Relaxed point defects in Ca2Bi10O17 (P1)

Each is one defect in a periodic cell, named by the atoms that it adds and removes. Nearby atoms may have rearranged, and its site needn't be the most stable one. Unless it was free, the lattice is the bulk crystal's, which may come from another functional.

One O vacancy (Bi30Ca6O50, charge +2), loosely relaxed in r2SCAN+rVV10:
86
Lattice="9.9387 -5.7323 0.0359 2.6746 6.1172 9.3609 0.6345 -8.1273 9.5864" pbc="T T T"
O 7.564 -4.174 0.68
O 1.654 -1.358 0.911
O 9.783 -4.977 2.33
O 5.916 -2.918 2.568
Bi 7.547 -4.379 2.784
Bi 3.719 -4.217 2.976
Bi 1.62 -1.124 3.031
Bi 5.48 -0.967 3.132
O 3.591 -1.696 3.705
O 8.647 -2.642 3.772
O 6.295 -1.311 5.927
O 9.024 -8.069 6.134
Bi 5.522 -6.058 6.101
Bi 8.152 -2.409 6.084
Bi 0.985 -3.306 6.211
O 1.336 -1.122 6.16
Bi 2.896 0.601 6.156
O 6.485 -3.996 6.35
Bi 6.928 0.93 6.461
O 3.928 2.696 6.47
Bi 2.015 4.068 6.54
Bi 4.704 -2.633 6.67
O 9.267 -10.683 6.8
Bi 7.391 -9.268 6.831
Bi 2.202 -6.623 6.8
Bi 9.427 -5.84 6.758
O 3.859 -5.13 7.173
O 11.163 -4.379 7.282
O 6.8 -7.074 7.401
O 3.835 -0.497 7.631
O 1.331 -3.415 8.319
O 8.686 -2.433 8.371
O 6.828 0.327 8.41
O 2.443 3.879 8.556
O 5.157 -2.817 8.686
O 9.323 -6.209 8.774
O 7.917 -9.394 8.913
O 1.833 -6.636 8.874
Bi 9.749 -10.712 9.146
Bi 4.483 2.885 9.141
Ca 3.415 -4.24 9.439
Ca 10.746 -3.288 9.425
Bi 11.515 -6.689 9.528
Bi 8.696 -0.383 9.543
Ca 7.347 -7.223 9.622
Bi 7.187 -3.697 9.551
Ca 5.063 -0.665 9.579
Ca 12.156 0.204 9.574
Ca 6.178 -10.977 9.672
Bi 3.9 -7.865 9.797
O 5.189 -5.944 10.072
O 2.603 0.953 10.183
O 7.122 -1.698 10.373
O 6.306 2.49 10.392
O 5.709 -8.795 10.643
O 3.215 -2.027 10.583
O 10.542 -1.277 10.699
O 9.025 -3.931 10.775
O 10.77 -10.071 11.144
O 10.543 -6.614 11.542
O 8.106 0.3 11.719
O 7.558 -6.461 11.761
O 3.487 -4.57 11.825
O 6.176 -3.669 11.804
O 5.194 0.049 11.838
O 3.302 -7.343 11.869
Bi 5.483 -5.674 12.148
Bi 3.028 0.818 12.26
Bi 9.173 -5.121 12.418
O 4.117 2.641 12.426
Bi 3.633 -2.601 12.547
Bi 7.007 -1.497 12.494
Bi 9.793 -8.683 12.552
Bi 1.673 -5.765 12.606
O 11.144 -3.736 12.665
Bi 10.794 -1.684 12.767
O 8.884 -2.164 13.471
O 11.648 -8.672 13.552
O 9.273 -8.235 15.198
Bi 10.91 -6.617 15.514
Bi 6.155 -3.837 15.606
O 4.306 -2.763 15.606
O 6.661 -1.662 15.974
O 9.266 -5.829 16.656
O 11.813 -7.78 16.984
O 6.65 -4.102 17.631

One O vacancy (Bi30Ca6O50, charge +3, atomic moments summing to 0.9 μB), loosely relaxed in r2SCAN+rVV10:
86
Lattice="9.9387 -5.7323 0.0359 2.6746 6.1172 9.3609 0.6345 -8.1273 9.5864" pbc="T T T"
O 7.697 -4.104 0.579
O 1.655 -1.371 0.917
O 9.803 -4.972 2.307
O 5.969 -2.894 2.461
Bi 7.597 -4.348 2.733
Bi 3.742 -4.232 2.966
Bi 1.633 -1.14 3.033
Bi 5.476 -0.97 3.071
O 3.613 -1.729 3.665
O 8.653 -2.667 3.776
O 6.299 -1.315 5.871
Bi 5.498 -6.062 6.122
Bi 8.145 -2.414 6.077
Bi 2.932 0.619 6.145
O 9.039 -8.096 6.152
Bi 1.002 -3.3 6.232
O 1.37 -1.147 6.22
O 6.49 -3.999 6.334
Bi 6.911 0.92 6.433
O 3.942 2.68 6.484
Bi 1.993 4.041 6.545
Bi 4.711 -2.607 6.658
Bi 2.164 -6.604 6.774
Bi 9.476 -5.815 6.759
O 9.323 -10.761 6.936
Bi 7.388 -9.241 6.851
O 3.82 -5.123 7.179
O 11.182 -4.375 7.267
O 6.773 -7.119 7.411
O 3.899 -0.472 7.602
O 1.3 -3.422 8.364
O 8.694 -2.422 8.382
O 6.855 0.273 8.37
O 2.434 3.847 8.558
O 5.175 -2.806 8.671
O 9.318 -6.121 8.783
O 7.95 -9.38 8.938
O 1.652 -6.522 8.852
Bi 4.475 2.874 9.134
Bi 9.774 -10.689 9.164
Ca 3.443 -4.222 9.426
Ca 10.735 -3.303 9.444
Bi 8.698 -0.408 9.527
Ca 6.145 -10.979 9.618
Ca 7.363 -7.193 9.624
Bi 11.505 -6.677 9.564
Bi 7.186 -3.693 9.563
Ca 5.074 -0.656 9.582
Ca 12.156 0.173 9.562
Bi 3.889 -7.849 9.801
O 5.187 -5.953 10.069
O 2.596 0.948 10.205
O 7.128 -1.69 10.373
O 6.308 2.439 10.373
O 5.668 -8.793 10.571
O 3.223 -2.016 10.58
O 10.541 -1.277 10.707
O 9.005 -3.885 10.83
O 10.749 -10.092 11.126
O 10.521 -6.617 11.554
O 8.126 0.296 11.73
O 7.545 -6.435 11.767
O 3.461 -4.58 11.788
O 6.109 -3.638 11.779
O 3.328 -7.359 11.89
O 5.206 0.032 11.869
Bi 5.478 -5.659 12.147
Bi 3.038 0.819 12.282
Bi 9.173 -5.109 12.448
Bi 3.637 -2.616 12.535
Bi 7.02 -1.489 12.498
O 4.133 2.629 12.472
Bi 9.766 -8.682 12.563
Bi 1.701 -5.773 12.61
O 11.149 -3.741 12.7
Bi 10.79 -1.684 12.779
O 11.634 -8.714 13.517
O 8.894 -2.155 13.53
O 9.259 -8.218 15.12
Bi 10.896 -6.644 15.54
Bi 6.139 -3.815 15.623
O 4.28 -2.758 15.666
O 6.627 -1.645 16.028
O 9.245 -5.844 16.646
O 11.722 -7.87 17.003
O 6.649 -4.095 17.643

One Ca vacancy (Bi30Ca5O51, charge -2), loosely relaxed in r2SCAN+rVV10:
86
Lattice="9.9387 -5.7323 0.0359 2.6746 6.1172 9.3609 0.6345 -8.1273 9.5864" pbc="T T T"
O 7.158 -4.245 0.67
O 1.75 -1.257 0.938
O 9.825 -5.025 2.372
Bi 7.577 -4.362 2.714
Bi 1.614 -1 3.033
Bi 3.744 -4.19 3.051
O 5.866 -2.997 3.137
Bi 5.438 -0.98 3.222
O 3.549 -1.659 3.829
O 8.524 -0.185 5.93
Bi 8.008 -2.444 5.964
O 6.185 -1.324 6.001
Bi 2.97 0.516 6.004
Bi 5.492 -6.117 6.106
O 8.959 -8.065 6.194
Bi 0.848 -3.419 6.156
O 1.344 -1.196 6.182
O 6.431 -4.018 6.396
O 3.769 2.579 6.523
Bi 6.799 0.923 6.58
Bi 7.314 -9.377 6.705
Bi 9.502 -5.785 6.663
Bi 4.608 -2.665 6.699
Bi 1.865 3.816 6.825
O 11.174 -4.323 6.871
O 3.846 -5.282 7.215
O 6.574 -7.203 7.485
O 3.909 -0.525 7.529
O 8.491 -2.444 7.993
O 1.38 -3.603 8.185
O 6.723 0.612 8.603
O 7.721 -9.499 8.727
O 9.289 -6.062 8.675
O 5.142 -2.812 8.68
O 2.537 3.865 8.74
O 1.979 -6.994 8.788
Ca 3.531 -4.286 9.446
Bi 7.406 -3.705 9.41
Bi 4.458 2.865 9.388
Ca 6.062 -10.962 9.461
Bi 9.849 -10.402 9.537
Ca 7.558 -7.37 9.579
Ca 4.949 -0.692 9.618
Bi 8.757 -0.235 9.628
Ca 12.251 0.224 9.581
Bi 11.366 -6.717 9.744
Bi 3.99 -7.824 9.842
O 5.197 -5.847 10.204
O 2.902 0.682 10.2
O 7.1 -1.745 10.315
O 9.7 -8.413 10.364
O 9.215 -3.727 10.573
O 6.407 2.72 10.55
O 5.83 -8.857 10.722
O 1.775 -4.884 10.671
O 3.162 -2.197 10.662
O 10.514 -0.788 10.864
O 7.811 -6.48 11.705
O 8.023 0.362 11.719
O 10.689 -6.34 11.804
O 3.409 -7.333 11.917
O 5.219 0.051 11.875
O 6.752 -3.876 12.057
O 4.1 2.734 12.104
O 9.364 -10.576 12.191
Bi 5.676 -5.715 12.242
Bi 3.034 0.884 12.263
Bi 9.075 -4.684 12.358
Bi 6.968 -1.513 12.43
Bi 9.521 -8.207 12.472
Bi 1.645 -5.621 12.563
O 3.867 -4.48 12.581
O 11.182 -3.605 12.617
Bi 3.424 -2.47 12.735
Bi 10.876 -1.561 12.771
O 11.435 -8.844 13.311
O 8.934 -2.058 13.373
Bi 5.952 -3.948 15.604
O 6.552 -1.74 15.609
Bi 10.865 -6.728 15.652
O 4.124 -2.862 15.697
O 11.837 -4.614 15.974
Bi 4.815 -0.609 16.127
O 9.165 -5.791 16.576
O 11.6 -7.817 17.241
O 6.565 -4.154 17.614

One Ca vacancy (Bi30Ca5O51, charge -1, atomic moments summing to 0.9 μB), loosely relaxed in r2SCAN+rVV10:
86
Lattice="9.9387 -5.7323 0.0359 2.6746 6.1172 9.3609 0.6345 -8.1273 9.5864" pbc="T T T"
O 7.296 -4.337 0.59
O 1.722 -1.175 0.945
O 9.815 -4.97 2.396
O 5.772 -2.979 2.565
Bi 7.581 -4.363 2.656
Bi 3.783 -4.255 2.995
Bi 5.468 -1.001 3.103
Bi 1.62 -0.943 3.05
O 3.585 -1.615 3.765
O 6.21 -1.342 5.867
Bi 8.023 -2.463 5.96
Bi 2.972 0.524 6.015
Bi 5.45 -6.163 6.129
Bi 0.876 -3.42 6.202
O 1.357 -1.189 6.159
O 8.982 -8.09 6.252
O 6.432 -4.026 6.279
Bi 4.636 -2.646 6.645
Bi 6.828 0.89 6.561
O 9.23 -10.742 6.736
Bi 9.499 -5.819 6.665
O 3.746 2.546 6.707
Bi 7.358 -9.443 6.783
O 11.167 -4.362 6.944
Bi 11.759 -2.002 6.938
O 3.81 -5.292 7.236
O 6.589 -7.198 7.492
O 3.992 -0.536 7.468
O 10.781 0.1 7.765
O 8.483 -2.434 7.995
O 1.413 -3.45 8.241
O 6.839 0.427 8.532
O 5.193 -2.803 8.623
O 9.321 -6.156 8.677
O 7.722 -9.526 8.82
O 1.768 -6.857 8.763
O 2.395 3.791 8.888
Ca 3.552 -4.21 9.418
Bi 7.391 -3.711 9.443
Bi 8.832 -0.353 9.536
Bi 4.312 2.912 9.5
Ca 6.088 -10.997 9.587
Bi 9.908 -10.409 9.566
Ca 7.531 -7.375 9.579
Ca 5.009 -0.686 9.591
Ca 12.198 0.257 9.615
Bi 11.295 -6.819 9.671
Bi 3.914 -7.712 9.824
O 3.115 0.871 10.056
O 5.171 -5.786 10.214
O 7.11 -1.754 10.337
O 9.792 -8.363 10.357
O 6.264 2.467 10.395
O 9.241 -3.717 10.548
O 5.683 -8.763 10.642
O 1.84 -4.816 10.712
O 3.226 -2.138 10.686
O 10.526 -0.752 10.978
O 7.816 -6.502 11.69
O 10.735 -6.267 11.736
O 8.016 0.364 11.761
O 3.357 -7.245 11.923
O 5.235 0.039 11.935
O 4.029 2.819 11.947
O 6.771 -3.893 11.97
O 9.341 -10.502 12.132
Bi 5.688 -5.704 12.248
Bi 3.032 0.92 12.156
Bi 9.114 -4.69 12.337
Bi 6.985 -1.54 12.449
Bi 9.556 -8.182 12.482
Bi 1.685 -5.585 12.585
O 11.187 -3.588 12.64
O 3.904 -4.457 12.719
Bi 3.464 -2.433 12.759
Bi 10.882 -1.551 12.87
O 11.469 -8.783 13.341
O 8.93 -2.082 13.406
O 9.178 -8.299 15.408
Bi 5.885 -3.946 15.698
O 6.521 -1.773 15.729
Bi 10.873 -6.816 15.753
O 4.057 -2.878 15.854
Bi 4.771 -0.606 16.11
O 9.183 -5.815 16.605
O 6.486 -4.18 17.694

One Bi vacancy (Bi29Ca6O51, charge -3), loosely relaxed in r2SCAN+rVV10:
86
Lattice="9.9387 -5.7323 0.0359 2.6746 6.1172 9.3609 0.6345 -8.1273 9.5864" pbc="T T T"
O 7.228 -4.319 0.692
O 1.76 -1.235 0.928
O 9.75 -5.106 2.262
Bi 7.594 -4.314 2.742
O 5.855 -2.986 2.915
Bi 1.626 -0.981 3.039
Bi 3.664 -4.145 3.078
Bi 5.505 -0.977 3.211
O 3.588 -1.61 3.796
O 6.151 -1.602 5.851
O 8.976 -8.113 5.952
Bi 0.855 -3.452 6.126
Bi 8.161 -2.411 6.168
O 8.317 -0.177 6.17
Bi 5.722 -5.998 6.294
O 1.608 -1.375 6.504
Bi 4.123 -2.144 6.563
Bi 6.187 0.683 6.562
Bi 2.28 3.653 6.552
Bi 7.396 -9.507 6.741
Bi 2.265 -6.7 6.672
Bi 9.864 -5.743 6.652
O 4.328 2.727 6.675
O 7.154 -4.329 6.941
O 10.788 -3.865 7.148
O 3.955 -5.255 7.245
O 4.286 -0.205 7.243
O 6.475 -7.271 7.706
O 1.351 -3.7 8.212
O 8.369 -2.253 8.254
O 4.898 -2.663 8.473
O 6.466 0.782 8.61
O 2.539 3.748 8.621
O 1.963 -7.028 8.688
O 9.53 -6.16 8.667
O 7.879 -9.479 8.761
Bi 6.952 -3.655 9.195
Bi 4.661 2.921 9.18
Ca 3.486 -4.273 9.354
Ca 12.176 0.159 9.433
Bi 9.873 -10.509 9.528
Ca 10.741 -3.358 9.468
Ca 6.159 -10.898 9.559
Ca 7.661 -7.345 9.62
Ca 4.813 -0.634 9.619
Bi 8.5 -0.192 9.599
Bi 11.349 -7.018 9.746
Bi 3.97 -7.806 9.799
O 2.703 0.707 10.089
O 5.162 -5.652 10.292
O 9.709 -8.518 10.431
O 8.805 -4.041 10.447
O 6.863 -1.706 10.361
O 10.354 -1.161 10.496
O 6.421 2.746 10.573
O 5.848 -8.749 10.72
O 1.813 -4.894 10.708
O 3.333 -2.289 10.786
O 7.763 -6.549 11.83
O 10.716 -6.47 11.783
O 5.088 0.194 11.815
O 7.995 0.296 11.789
O 3.366 -7.288 11.921
O 11.127 -3.48 11.947
O 9.367 -10.609 12.244
Bi 2.94 0.922 12.186
Bi 5.543 -5.781 12.339
O 4.069 2.778 12.323
Bi 8.862 -4.69 12.378
Bi 9.534 -8.214 12.534
O 6.693 -3.951 12.522
Bi 6.864 -1.5 12.481
Bi 1.647 -5.694 12.567
Bi 10.736 -1.539 12.552
O 3.815 -4.54 12.901
Bi 3.411 -2.503 12.869
O 8.839 -2.244 13.09
O 11.417 -8.939 13.36
O 6.754 -1.564 15.452
Bi 6.367 -3.803 15.637
O 4.473 -2.799 15.618
Bi 10.613 -6.834 15.686
O 11.863 -4.666 15.914
O 9.239 -5.602 16.715
O 11.665 -8.013 17.025
O 6.758 -3.843 17.772

One interstitial O atom (Bi30Ca6O52, charge -2), loosely relaxed in r2SCAN+rVV10:
88
Lattice="9.9387 -5.7323 0.0359 2.6746 6.1172 9.3609 0.6345 -8.1273 9.5864" pbc="T T T"
O 7.178 -4.466 0.574
O 1.703 -1.256 0.881
O 9.839 -4.84 2.227
Bi 7.603 -4.088 2.711
Bi 1.658 -1.069 3
Bi 3.632 -4.25 3.092
Bi 5.587 -1.151 3.114
O 5.698 -3.209 3.5
O 3.547 -1.67 3.74
O 9.052 -2.674 3.979
Bi 5.53 -6.048 6.129
O 6.404 -1.379 6.135
Bi 2.957 0.578 6.053
O 9.027 -7.99 6.189
Bi 0.916 -3.354 6.161
Bi 8.266 -2.45 6.202
O 8.735 -0.209 6.169
O 1.388 -1.142 6.305
O 3.886 2.68 6.262
Bi 2.072 4.066 6.527
O 9.217 -10.638 6.636
Bi 7.344 -9.291 6.592
O 6.54 -4.079 6.628
Bi 6.898 0.844 6.61
Bi 9.513 -5.74 6.674
Bi 4.752 -2.698 6.698
Bi 2.185 -6.644 6.883
O 11.212 -4.28 7.12
O 3.866 -5.165 7.216
O 6.713 -7.159 7.412
O 4.096 -0.401 7.46
O 1.382 -3.569 8.195
O 8.695 -2.588 8.385
O 7.662 -9.458 8.644
O 2.508 3.884 8.552
O 9.211 -5.837 8.706
O 5.055 -2.863 8.736
O 6.767 0.612 8.651
O 2.014 -6.722 8.953
Ca 6.115 -11.017 9.434
Bi 9.59 -10.319 9.388
Ca 10.771 -3.303 9.373
Bi 4.545 2.868 9.431
Ca 3.35 -4.288 9.543
Bi 7.273 -3.777 9.505
Ca 12.199 0.288 9.521
Ca 7.492 -7.343 9.618
Ca 4.945 -0.723 9.585
Bi 11.216 -6.795 9.704
Bi 8.659 -0.273 9.746
Bi 4.021 -7.864 9.775
O 2.541 1.001 10.138
O 9.611 -8.287 10.183
O 5.314 -5.966 10.154
O 6.941 -1.842 10.446
O 3.077 -2.051 10.626
O 6.454 2.686 10.587
O 5.755 -8.931 10.669
O 10.592 -1.253 10.672
O 9.07 -3.877 10.785
O 11.116 -10.129 11.225
O 8.183 -10.219 11.419
O 3.406 -7.357 11.82
O 7.692 -6.537 11.785
O 10.681 -6.286 11.755
O 5.075 0.078 11.752
O 7.977 0.253 11.79
O 3.79 -4.495 11.95
O 4.05 2.755 12.007
Bi 2.88 0.889 12.194
Bi 5.589 -5.81 12.255
Bi 9.78 -8.747 12.394
O 6.685 -3.945 12.371
Bi 9.014 -4.954 12.521
Bi 6.909 -1.585 12.546
Bi 3.627 -2.516 12.617
Bi 1.779 -5.764 12.695
O 11.142 -3.531 12.82
Bi 10.768 -1.489 12.752
O 8.855 -2.047 13.424
O 11.761 -8.658 13.607
Bi 10.897 -6.624 15.497
Bi 6.203 -3.891 15.634
O 4.377 -2.795 15.585
O 6.66 -1.671 15.909
O 9.199 -5.74 16.536
O 12.062 -7.603 16.909
O 6.64 -4.197 17.677

One interstitial O atom (Bi30Ca6O52, charge -1, atomic moments summing to 0.9 μB), loosely relaxed in r2SCAN+rVV10:
88
Lattice="9.9387 -5.7323 0.0359 2.6746 6.1172 9.3609 0.6345 -8.1273 9.5864" pbc="T T T"
O 1.7 -1.25 0.885
O 9.806 -4.838 2.22
Bi 7.58 -4.113 2.736
Bi 1.647 -1.065 3.001
Bi 3.613 -4.241 3.098
Bi 5.585 -1.17 3.109
O 5.684 -3.226 3.524
O 3.54 -1.684 3.706
O 8.95 -2.685 4.002
O 9.045 -7.983 6.124
Bi 5.555 -6.032 6.137
O 6.472 -1.394 6.096
O 8.775 -0.203 6.088
Bi 2.976 0.605 6.067
Bi 0.945 -3.337 6.166
Bi 8.335 -2.432 6.211
O 3.894 2.695 6.269
O 1.42 -1.141 6.386
Bi 2.083 4.085 6.535
O 9.245 -10.617 6.639
Bi 7.362 -9.281 6.583
O 6.593 -4.062 6.648
Bi 6.948 0.81 6.609
Bi 9.53 -5.744 6.664
Bi 4.812 -2.69 6.702
Bi 2.206 -6.638 6.884
O 11.216 -4.254 7.122
O 3.891 -5.139 7.214
O 6.756 -7.148 7.395
O 4.199 -0.331 7.44
O 1.381 -3.563 8.209
O 8.677 -2.348 8.493
O 7.67 -9.45 8.634
O 2.497 3.891 8.567
O 9.21 -5.79 8.699
O 6.887 0.474 8.659
O 5.08 -2.84 8.753
O 2.023 -6.707 8.954
Ca 6.132 -11.012 9.44
Bi 9.599 -10.32 9.363
Ca 10.781 -3.321 9.367
Bi 4.528 2.876 9.434
Ca 3.362 -4.295 9.527
Bi 7.259 -3.737 9.542
Ca 12.192 0.301 9.507
Ca 7.486 -7.334 9.607
Ca 4.908 -0.713 9.606
Bi 11.197 -6.809 9.7
Bi 4.01 -7.862 9.773
Bi 8.612 -0.346 9.832
O 9.783 1.543 9.895
O 5.309 -5.953 10.139
O 2.557 0.978 10.134
O 9.59 -8.297 10.175
O 6.942 -1.798 10.491
O 3.064 -2.064 10.615
O 6.457 2.615 10.559
O 5.743 -8.931 10.67
O 10.526 -1.249 10.66
O 9.08 -3.87 10.776
O 11.074 -10.14 11.236
O 8.138 -10.309 11.352
O 3.376 -7.342 11.824
O 7.681 -6.535 11.777
O 10.66 -6.307 11.76
O 5.068 0.05 11.792
O 7.971 0.222 11.861
O 3.743 -4.52 11.951
O 4.043 2.755 11.983
Bi 5.583 -5.803 12.237
O 6.65 -3.924 12.23
Bi 2.879 0.887 12.194
Bi 9.751 -8.749 12.39
Bi 9.017 -4.96 12.505
Bi 3.582 -2.536 12.609
Bi 6.864 -1.596 12.608
Bi 1.768 -5.775 12.689
O 11.126 -3.536 12.778
Bi 10.723 -1.508 12.764
O 8.825 -2.088 13.442
O 11.705 -8.67 13.588
Bi 10.928 -6.598 15.484
O 4.398 -2.781 15.609
Bi 6.216 -3.883 15.653
O 6.689 -1.658 15.927
O 9.22 -5.752 16.53
O 12.083 -7.587 16.896
O 6.649 -4.202 17.685

One interstitial Ca atom (Bi30Ca7O51, charge +2), loosely relaxed in r2SCAN+rVV10:
88
Lattice="9.9387 -5.7323 0.0359 2.6746 6.1172 9.3609 0.6345 -8.1273 9.5864" pbc="T T T"
O 1.896 -1.248 0.767
O 6.907 -4.071 0.851
O 9.732 -5.011 2.053
Bi 7.637 -4.243 2.794
Bi 1.56 -0.986 2.871
Bi 3.533 -4.151 3.247
Bi 5.461 -1.015 3.318
O 5.855 -3.044 3.505
O 3.478 -1.616 3.709
O 1.315 -1.089 5.794
Bi 7.972 -2.415 5.917
Bi 5.693 -6.016 6.014
Bi 3.026 0.292 6.016
O 8.989 -7.914 6.1
Bi 0.81 -3.378 6.078
O 6.175 -1.283 6.123
Bi 2.324 3.611 6.42
O 6.531 -3.977 6.525
O 8.605 -0.26 6.469
Bi 6.826 0.949 6.503
Bi 9.539 -5.748 6.593
Bi 4.572 -2.755 6.592
O 4.126 2.519 6.617
Bi 7.295 -9.103 6.682
Bi 2.31 -6.721 6.693
O 11.359 -4.303 6.902
O 3.978 -5.19 7.005
O 6.779 -6.951 7.521
O 3.545 -0.908 7.596
O 8.68 -2.77 7.918
O 1.272 -3.622 8.124
Ca 9.947 -0.877 8.246
O 6.116 0.839 8.441
O 11.965 -1.919 8.521
O 9.696 -6.052 8.621
O 5.027 -2.891 8.596
O 7.847 -9.335 8.651
O 2.296 -6.758 8.756
Bi 7.113 -3.68 9.235
Ca 3.51 -4.469 9.342
Ca 10.835 -3.868 9.314
Bi 4.816 2.757 9.337
Ca 2.692 6.002 9.25
Ca 6.186 -10.68 9.43
Bi 9.802 -10.437 9.585
Ca 7.731 -7.21 9.643
Ca 4.78 -0.817 9.587
Bi 11.468 -7.181 9.723
Bi 4.148 -7.806 9.812
O 2.758 0.572 10.018
Bi 8.008 0.429 10.102
O 5.302 -5.733 10.275
O 9.63 -8.454 10.423
O 6.894 -1.793 10.373
O 8.881 -4.097 10.477
O 10.009 -0.782 10.469
O 6.669 2.396 10.575
O 1.758 -4.731 10.678
O 3.383 -2.393 10.744
O 5.931 -8.84 10.813
O 11.199 -3.375 11.653
O 3.367 -7.269 11.806
O 10.876 -6.551 11.812
O 5.082 0.171 11.798
O 7.839 -6.539 11.887
O 4.166 2.779 11.887
O 9.332 -10.553 12.138
Bi 2.928 0.949 12.087
O 7.856 0.324 12.203
Bi 10.665 -1.485 12.313
Bi 5.602 -5.817 12.361
Bi 8.953 -4.693 12.419
Bi 9.551 -8.173 12.535
Bi 1.664 -5.66 12.488
O 6.794 -4.025 12.546
Bi 6.801 -1.705 12.521
Bi 3.353 -2.516 12.818
O 3.87 -4.544 12.91
O 8.84 -2.269 13.047
O 11.409 -9.026 13.338
Bi 10.839 -6.455 15.56
O 11.699 -4.425 15.634
O 6.796 -1.666 15.553
Bi 6.318 -3.874 15.692
O 4.491 -2.865 16.048
O 9.13 -5.683 16.603
O 11.904 -7.255 17.121
O 6.834 -4.078 17.736

One interstitial Ca atom (Bi30Ca7O51, charge +3, atomic moments summing to 0.9 μB), loosely relaxed in r2SCAN+rVV10:
88
Lattice="9.9387 -5.7323 0.0359 2.6746 6.1172 9.3609 0.6345 -8.1273 9.5864" pbc="T T T"
O 1.923 -1.23 0.763
O 6.89 -4.07 0.878
O 9.734 -5.014 2.057
Bi 7.644 -4.25 2.81
Bi 1.575 -0.959 2.871
Bi 3.496 -4.136 3.252
Bi 5.475 -1.038 3.321
O 5.847 -3.072 3.566
O 3.485 -1.61 3.732
O 1.318 -1.089 5.795
Bi 7.996 -2.418 5.95
Bi 5.7 -6.025 6.021
Bi 3.034 0.254 6.049
O 8.995 -7.92 6.112
Bi 0.814 -3.385 6.084
O 6.193 -1.303 6.133
Bi 2.341 3.612 6.417
O 8.618 -0.277 6.469
Bi 6.84 0.943 6.502
Bi 9.529 -5.764 6.584
O 6.583 -4.003 6.645
Bi 4.617 -2.788 6.575
O 4.146 2.532 6.627
Bi 7.298 -9.117 6.674
Bi 2.313 -6.713 6.686
O 11.369 -4.311 6.897
O 3.989 -5.176 7.01
O 6.768 -6.988 7.516
O 3.542 -1.006 7.609
O 8.651 -2.738 7.98
O 1.271 -3.63 8.131
Ca 9.956 -0.846 8.268
O 6.104 0.848 8.432
O 11.963 -1.913 8.519
O 7.851 -9.357 8.642
O 9.666 -6.024 8.623
O 5.098 -2.9 8.621
O 2.326 -6.764 8.749
Ca 10.837 -3.882 9.244
Ca 3.5 -4.488 9.343
Bi 7.079 -3.628 9.259
Bi 4.807 2.769 9.319
Ca 6.187 -10.692 9.424
Bi 9.794 -10.444 9.583
Ca 7.716 -7.234 9.634
Ca 4.77 -0.793 9.595
Bi 11.45 -7.187 9.698
Bi 4.156 -7.836 9.789
O 2.759 0.59 9.983
Bi 7.996 0.441 10.121
O 5.397 -5.674 10.221
O 9.631 -8.46 10.42
O 6.86 -1.783 10.395
O 8.864 -4.007 10.479
O 9.984 -0.77 10.493
O 6.648 2.395 10.58
O 1.75 -4.738 10.674
O 3.369 -2.394 10.694
O 5.938 -8.856 10.816
O 11.055 -3.45 11.612
O 3.397 -7.244 11.779
O 10.894 -6.546 11.807
O 5.03 0.166 11.826
O 7.863 -6.519 11.858
O 4.108 2.809 11.865
Bi 2.894 0.951 12.052
O 9.325 -10.554 12.168
O 7.805 0.332 12.219
Bi 5.606 -5.811 12.32
Bi 10.661 -1.518 12.299
Bi 8.933 -4.698 12.446
Bi 9.567 -8.178 12.53
Bi 1.676 -5.657 12.487
O 6.805 -4.02 12.547
Bi 6.793 -1.698 12.556
O 3.88 -4.539 12.848
Bi 3.354 -2.514 12.771
O 8.835 -2.25 13.07
O 11.421 -9.032 13.323
O 6.797 -1.645 15.518
Bi 10.855 -6.46 15.56
O 11.709 -4.431 15.611
Bi 6.322 -3.867 15.694
O 4.496 -2.853 16.048
O 9.133 -5.698 16.597
O 11.915 -7.234 17.134
O 6.841 -4.043 17.74
Ca 3.348 -2.114 18.833

One interstitial Bi atom (Bi31Ca6O51, charge +5), loosely relaxed in r2SCAN+rVV10:
88
Lattice="9.9387 -5.7323 0.0359 2.6746 6.1172 9.3609 0.6345 -8.1273 9.5864" pbc="T T T"
O 7.059 -4.366 0.767
O 1.773 -1.21 0.756
O 4.106 -3.249 1.498
O 9.783 -5.155 2.222
Bi 7.573 -4.292 2.82
Bi 1.432 -0.937 2.819
Bi 3.722 -4.407 3.2
Bi 5.515 -1.077 3.296
O 5.798 -3.151 3.512
O 3.534 -1.446 4.061
Bi 2.766 0.148 5.472
O 9.028 -8.07 6.025
Bi 5.651 -6.134 6.042
Bi 0.888 -3.482 6.119
Bi 8.205 -2.327 6.158
O 6.331 -1.317 6.217
O 1.349 -1.246 6.213
O 6.597 -4.062 6.432
O 3.904 2.661 6.366
Bi 4.789 -2.89 6.46
O 8.686 -0.182 6.529
Bi 7.355 -9.297 6.713
Bi 6.84 0.922 6.661
Bi 2.277 -6.718 6.771
Bi 9.305 -5.956 6.751
O 11.22 -4.336 7.049
O 4.012 -5.186 7.089
O 3.869 -0.106 7.323
O 7.003 -6.918 7.416
Bi 3.03 1.742 8.037
O 1.284 -3.614 8.184
O 8.538 -2.649 8.2
O 2.21 3.68 8.434
O 5.016 -2.829 8.511
O 7.851 -9.379 8.706
O 6.439 0.921 8.719
O 2.089 -6.872 8.811
O 9.392 -6.081 8.792
Bi 6.988 -3.824 9.249
Ca 3.468 -4.344 9.361
Ca 12.232 0.183 9.408
Ca 6.294 -10.841 9.466
Ca 4.913 -0.833 9.53
Bi 9.827 -10.475 9.578
Ca 10.338 -3.279 9.604
Ca 7.564 -7.309 9.743
Bi 11.225 -7.112 9.7
Bi 5.135 2.888 9.659
Bi 4.056 -7.769 9.812
Bi 8.498 -0.125 9.761
O 2.479 0.83 9.889
O 5.298 -5.714 10.317
O 9.621 -8.485 10.437
O 6.819 -1.951 10.399
O 10.324 -1.109 10.537
O 3.27 -2.233 10.616
O 1.733 -4.717 10.709
O 8.622 -4.069 10.72
O 5.864 -8.828 10.812
O 5.069 0.28 11.543
O 10.759 -6.479 11.783
O 3.307 -7.284 11.85
O 7.918 0.209 11.868
O 4.159 2.806 11.85
O 7.784 -6.617 12.017
O 11.093 -3.454 11.96
Bi 2.946 1.002 12.046
O 9.277 -10.609 12.112
Bi 5.528 -5.829 12.423
Bi 1.677 -5.63 12.522
Bi 6.847 -1.767 12.504
Bi 9.548 -8.208 12.553
Bi 8.898 -4.802 12.585
Bi 10.677 -1.523 12.59
O 3.79 -4.523 12.694
Bi 3.412 -2.465 12.679
O 6.706 -4.05 12.892
O 8.813 -2.266 13.215
O 11.481 -8.891 13.446
Bi 10.789 -6.563 15.517
O 4.465 -2.81 15.615
Bi 6.324 -3.863 15.705
O 11.782 -4.563 15.784
Bi 2.615 -3.852 15.895
O 6.815 -1.712 15.889
O 9.196 -5.662 16.618
O 12.115 -7.597 16.81
O 6.872 -4.041 17.825
